Relaxed structures: Fm-3m Ag(111) on P63/mmc AuSn(0001)

7 cells of Ag(111) on 3 of AuSn(0001), with [12-3] along [1-100]; the film is strained by −1.7% and −1.7% in the plane and +1.5% along its normal. The learned potential PET-MAD placed the film on the substrate, for up to three pairs of terminations. DFT then relaxed up to 6 Å on each side of the interface, with the rest of the substrate held and the rest of the film rigid, and the same atoms of each slab alone.

The interface (Ag35Au15Sn15), relaxed in r2SCAN+rVV10:
65
Lattice="0 7.5072 0 -6.5014 -3.7536 0 0 0 38.4" pbc="T T F"
Sn -4.341 -2.502 7.102
Sn -2.174 1.251 7.102
Sn -0.007 5.005 7.102
Au -4.341 0 8.288
Au -0.006 0 8.288
Au -2.173 3.754 8.288
Sn -2.17 -1.251 9.736
Sn -4.337 2.502 9.736
Sn -0.003 2.502 9.736
Au -4.337 -0.001 11.165
Au -0.003 0 11.165
Au -2.17 3.753 11.165
Sn -4.334 -2.502 12.574
Sn -2.167 1.251 12.574
Sn 0 5.005 12.574
Au -4.334 0 13.97
Au 0 0 13.97
Au -2.167 3.754 13.97
Sn -2.171 -1.235 15.401
Sn -4.318 2.502 15.4
Sn -0.013 2.497 15.402
Au -4.414 -0.012 16.755
Au -6.445 3.692 16.757
Au -2.127 3.836 16.761
Sn -2.177 1.252 17.985
Sn -4.325 -2.491 18.25
Sn -0.013 5.034 18.432
Au -4.186 0.077 19.499
Au -0.134 0.171 19.497
Au -2.194 3.561 19.502
Ag -4.416 -2.436 21.263
Ag -2.496 -0.3 21.632
Ag -0.728 1.913 21.574
Ag -3.541 2.339 21.581
Ag -5.395 0.219 21.868
Ag -6.234 2.914 21.909
Ag -1.65 4.589 21.887
Ag -5.975 -2.905 24.079
Ag -4.085 -0.847 24.072
Ag -2.263 1.334 24.062
Ag -3.247 3.993 24.071
Ag -5.03 1.85 24.167
Ag -0.422 3.467 24.158
Ag -1.339 6.171 24.169
Ag -5.685 -1.35 26.5
Ag -1.041 0.259 26.5
Ag -3.828 0.795 26.5
Ag -1.97 2.94 26.5
Ag -4.756 3.476 26.5
Ag -0.112 5.085 26.5
Ag -2.899 5.621 26.5
Ag -4.446 -2.427 28.883
Ag -2.588 -0.282 28.883
Ag -5.374 0.254 28.883
Ag -0.731 1.863 28.883
Ag -3.517 2.399 28.883
Ag -6.303 2.935 28.883
Ag -1.659 4.544 28.883
Ag -5.994 -2.96 31.28
Ag -4.136 -0.815 31.28
Ag -2.278 1.33 31.28
Ag -5.065 1.866 31.28
Ag -0.421 3.475 31.28
Ag -3.207 4.011 31.28
Ag -1.35 6.156 31.28

The strained slab of Fm-3m Ag(111) alone (Ag35), relaxed in r2SCAN+rVV10:
35
Lattice="0 7.5072 0 -6.5014 -3.7536 0 0 0 23.04" pbc="T T F"
Ag -4.43 -2.421 6.739
Ag -2.573 -0.275 6.737
Ag -5.359 0.261 6.74
Ag -0.715 1.869 6.738
Ag -3.501 2.405 6.737
Ag -6.289 2.941 6.743
Ag -1.643 4.55 6.741
Ag -5.978 -2.96 9.142
Ag -4.12 -0.814 9.141
Ag -2.263 1.331 9.14
Ag -5.049 1.866 9.144
Ag -0.405 3.476 9.144
Ag -3.191 4.011 9.141
Ag -1.334 6.157 9.145
Ag -5.668 -1.352 11.522
Ag -1.024 0.257 11.522
Ag -3.81 0.793 11.522
Ag -1.953 2.938 11.522
Ag -4.739 3.474 11.522
Ag -0.095 5.083 11.522
Ag -2.881 5.619 11.522
Ag -4.428 -2.429 13.906
Ag -2.571 -0.284 13.906
Ag -5.357 0.252 13.906
Ag -0.713 1.861 13.906
Ag -3.499 2.397 13.906
Ag -6.286 2.933 13.906
Ag -1.642 4.542 13.906
Ag -5.976 -2.962 16.303
Ag -4.119 -0.817 16.303
Ag -2.261 1.328 16.303
Ag -5.047 1.864 16.303
Ag -0.404 3.473 16.303
Ag -3.19 4.009 16.303
Ag -1.332 6.154 16.303

The interface (Ag35Au15Sn15), relaxed in r2SCAN+rVV10:
65
Lattice="0 7.5072 0 -6.5014 -3.7536 0 0 0 38.4" pbc="T T F"
Au -4.341 -0.011 7.029
Au -2.173 3.743 7.029
Au -0.006 7.496 7.029
Sn -2.172 1.244 8.2
Sn -4.339 4.998 8.2
Sn -0.005 4.998 8.2
Au -6.499 -3.75 9.838
Au -4.332 0.003 9.838
Au -2.164 3.757 9.838
Sn -6.499 -1.25 11.197
Sn -2.165 -1.25 11.197
Sn -4.332 2.504 11.197
Au -4.334 0 12.637
Au 0 0 12.637
Au -2.167 3.754 12.637
Sn -4.334 -2.502 14.034
Sn -2.167 1.251 14.034
Sn 0 5.005 14.034
Au -4.344 0.006 15.428
Au -0.006 0.006 15.435
Au -2.178 3.759 15.437
Sn -2.173 -1.232 16.848
Sn -0.017 2.503 16.848
Sn -4.356 2.513 16.851
Au -4.344 -0.001 18.266
Au -0.014 0 18.306
Au -2.167 3.771 18.275
Sn -4.341 -2.488 19.412
Sn -6.481 1.234 19.429
Sn -2.21 1.264 19.403
Ag -2.456 3.611 21.48
Ag -4.314 1.455 21.721
Ag -3.388 -1.221 21.83
Ag -6.18 -0.678 21.79
Ag -5.267 4.131 21.87
Ag -1.527 0.929 21.984
Ag -0.615 5.76 21.958
Ag -4.957 -1.754 24.22
Ag -3.096 0.373 24.238
Ag -5.841 0.923 24.228
Ag -1.228 2.575 24.213
Ag -3.985 3.055 24.156
Ag -2.175 5.197 24.21
Ag -0.286 -0.146 24.276
Ag -6.497 -2.293 26.607
Ag -1.853 -0.684 26.607
Ag -4.639 -0.148 26.607
Ag -2.781 1.997 26.607
Ag -5.568 2.533 26.607
Ag -0.924 4.142 26.607
Ag -3.71 4.678 26.607
Ag -3.4 -1.225 28.991
Ag -6.186 -0.689 28.991
Ag -1.542 0.92 28.991
Ag -4.328 1.456 28.991
Ag -2.471 3.601 28.991
Ag -5.257 4.137 28.991
Ag -0.613 5.746 28.991
Ag -4.947 -1.758 31.388
Ag -0.304 -0.15 31.388
Ag -3.09 0.387 31.388
Ag -5.876 0.923 31.388
Ag -1.232 2.531 31.388
Ag -4.019 3.068 31.388
Ag -2.161 5.213 31.388
